Relaxed crystal structures

AlTiO3 (P-1), relaxed in r2SCAN:
{"group": "P-1", "cell": {"a": 5.312, "b": 5.458, "c": 5.417, "alpha": 53.77, "beta": 54.03, "gamma": 53.93}, "sites": [["Ti", "2i", 0.3453, 0.3691, 0.3394], ["Al", "2i", 0.1507, 0.1517, 0.1539], ["O", "2i", 0.7665, 0.0522, 0.4409], ["O", "2i", 0.4327, 0.7778, 0.0558], ["O", "2i", 0.0532, 0.4444, 0.7735]]}

MgNbO3 (P-1), relaxed in r2SCANh:
{"group": "P-1", "cell": {"a": 5.594, "b": 5.861, "c": 5.541, "alpha": 53.58, "beta": 54.16, "gamma": 53.71}, "sites": [["Nb", "2i", 0.3696, 0.3628, 0.3102], ["Mg", "2i", 0.1463, 0.1503, 0.1436], ["O", "2i", 0.7345, 0.0648, 0.4352], ["O", "2i", 0.4423, 0.7562, 0.0692], ["O", "2i", 0.0456, 0.4672, 0.732]]}

Ca4Nb2O9 (P-3c1), no spin, relaxed in r2SCAN:
{"group": "P-3c1", "cell": {"a": 5.626, "c": 14.711}, "sites": [["Nb", "4c", 0, 0, 0.3542], ["Ca", "4d", "1/3", "2/3", 0.025], ["Ca", "4d", "1/3", "2/3", 0.3046], ["O", "6f", 0.2626, 0, 0.25], ["O", "12g", 0.3237, 0.2826, 0.0888]]}

MgNbO3 (P-1), no spin, relaxed in r2SCAN:
{"group": "P-1", "cell": {"a": 5.725, "b": 5.565, "c": 11.591, "alpha": 53.4, "beta": 53.33, "gamma": 54.16}, "sites": [["Nb", "2i", 0.3017, 0.3639, 0.9278], ["Nb", "2i", 0.3607, 0.3163, 0.4391], ["Mg", "2i", 0.1353, 0.1568, 0.818], ["Mg", "2i", 0.1683, 0.1266, 0.3233], ["O", "2i", 0.7329, 0.0546, 0.9746], ["O", "2i", 0.7572, 0.0679, 0.4765], ["O", "2i", 0.4387, 0.7402, 0.7736], ["O", "2i", 0.4723, 0.7228, 0.2809], ["O", "2i", 0.0718, 0.4424, 0.1292], ["O", "2i", 0.059, 0.4228, 0.6178]]}

LiWO3 (P-1), relaxed in r2SCAN:
{"group": "P-1", "cell": {"a": 5.636, "b": 5.794, "c": 5.61, "alpha": 52.91, "beta": 52.43, "gamma": 52.09}, "sites": [["W", "2i", 0.3641, 0.3621, 0.3002], ["Li", "2i", 0.1371, 0.1544, 0.133], ["O", "2i", 0.711, 0.0723, 0.4277], ["O", "2i", 0.4367, 0.7434, 0.0804], ["O", "2i", 0.0509, 0.4669, 0.7109]]}

MgNbO3 (P-1), no spin, relaxed in r2SCAN:
{"group": "P-1", "cell": {"a": 5.138, "b": 5.173, "c": 10.087, "alpha": 74.91, "beta": 92.03, "gamma": 120.34}, "sites": [["Nb", "2i", 0.8483, 0.695, 0.5203], ["Nb", "2i", 0.2888, 0.6331, 0.0208], ["Mg", "2i", 0.9219, 0.8257, 0.2201], ["Mg", "2i", 0.4273, 0.8794, 0.7202], ["O", "2i", 0.1127, 0.5703, 0.62], ["O", "2i", 0.809, 0.9513, 0.6322], ["O", "2i", 0.4288, 0.2818, 0.6217], ["O", "2i", 0.3176, 0.9196, 0.118], ["O", "2i", 0.9277, 0.227, 0.1346], ["O", "2i", 0.6116, 0.5251, 0.1211]]}

MgNbO3 (P-3c1), relaxed in r2SCAN:
{"group": "P-3c1", "cell": {"a": 5.101, "c": 28.779}, "sites": [["Nb", "2b", 0, 0, 0], ["Nb", "4d", "1/3", "2/3", 0.0827], ["Nb", "6f", 0.6657, 0, 0.25], ["Mg", "4d", "2/3", "1/3", 0.0639], ["Mg", "4d", "2/3", "1/3", 0.1588], ["Mg", "4c", 0, 0, 0.1446], ["O", "12g", 0.3013, 0.9671, 0.0398], ["O", "12g", 0.6444, 1.0079, 0.1173], ["O", "12g", 0.3325, 1.0135, 0.2044]]}

MgMoO3 (P-1), relaxed in r2SCANh:
{"group": "P-1", "cell": {"a": 5.515, "b": 5.896, "c": 5.723, "alpha": 51.24, "beta": 50.36, "gamma": 51.13}, "sites": [["Mo", "2i", 0.3309, 0.3815, 0.3186], ["Mg", "2i", 0.1435, 0.1521, 0.1542], ["O", "2i", 0.7278, 0.0581, 0.4369], ["O", "2i", 0.42, 0.7566, 0.0712], ["O", "2i", 0.07, 0.461, 0.7425]]}

AlNbO3 (Cm), relaxed in r2SCAN:
{"group": "Cm", "cell": {"a": 5.042, "b": 8.714, "c": 7.381, "beta": 103.41}, "sites": [["Nb", "2a", 0.6667, 0, 0], ["Nb", "4b", 0.1768, 0.1663, 0.0007], ["Al", "2a", 0.1256, 0, 0.3622], ["Al", "4b", 0.1935, 0.3334, 0.5628], ["O", "2a", 0.3756, 0, 0.1877], ["O", "4b", 0.9148, 0.1532, 0.1837], ["O", "2a", 0.846, 0, 0.4961], ["O", "4b", 0.3338, 0.1626, 0.4969], ["O", "4b", 0.2776, 0.334, 0.8127], ["O", "2a", 0.2819, 0, 0.8331]]}

AlTaO3 (Cm), relaxed in r2SCANh:
{"group": "Cm", "cell": {"a": 5.014, "b": 8.666, "c": 7.388, "beta": 103.3}, "sites": [["Ta", "2a", 0.6667, 0, 0], ["Ta", "4b", 0.1762, 0.1661, 0.0005], ["Al", "2a", 0.1251, 0, 0.3624], ["Al", "4b", 0.1931, 0.3334, 0.5631], ["O", "2a", 0.3762, 0, 0.1876], ["O", "4b", 0.9142, 0.1536, 0.1843], ["O", "2a", 0.8458, 0, 0.4962], ["O", "4b", 0.3332, 0.1625, 0.4969], ["O", "4b", 0.2769, 0.334, 0.8123], ["O", "2a", 0.281, 0, 0.8319]]}

AlNbO3 (P-62m), relaxed in r2SCAN:
{"group": "P-62m", "cell": {"a": 5.034, "c": 14.349}, "sites": [["Nb", "3f", 0.6602, 0, 0], ["Nb", "3g", 0.3253, 0, 0.5], ["Al", "2e", 0, 0, 0.1813], ["Al", "4h", "1/3", "2/3", 0.2818], ["O", "6i", 0.3062, 0, 0.092], ["O", "6i", 0.6742, 0, 0.2478], ["O", "4h", "1/3", "2/3", 0.4066], ["O", "2e", 0, 0, 0.4139]]}

AlNbO3 (P21), relaxed in r2SCAN:
{"group": "P2_1", "cell": {"a": 5.806, "b": 5.034, "c": 7.4, "beta": 90.5}, "sites": [["Nb", "2a", 0.1248, 0.3268, -0.0062], ["Nb", "2a", 0.6258, 0.333, -0.0112], ["Al", "2a", 0.91, 0.1936, 0.3641], ["Al", "2a", 0.3914, 0.4733, 0.4143], ["O", "2a", 0.6382, 0.0098, 0.1698], ["O", "2a", 0.1083, 0.0176, 0.1857], ["O", "2a", 0.875, 0.4668, 0.1746], ["O", "2a", 0.3817, 0.4913, 0.1761], ["O", "2a", 0.1169, 0.3861, 0.4922], ["O", "2a", 0.371, 0.7855, 0.5217]]}
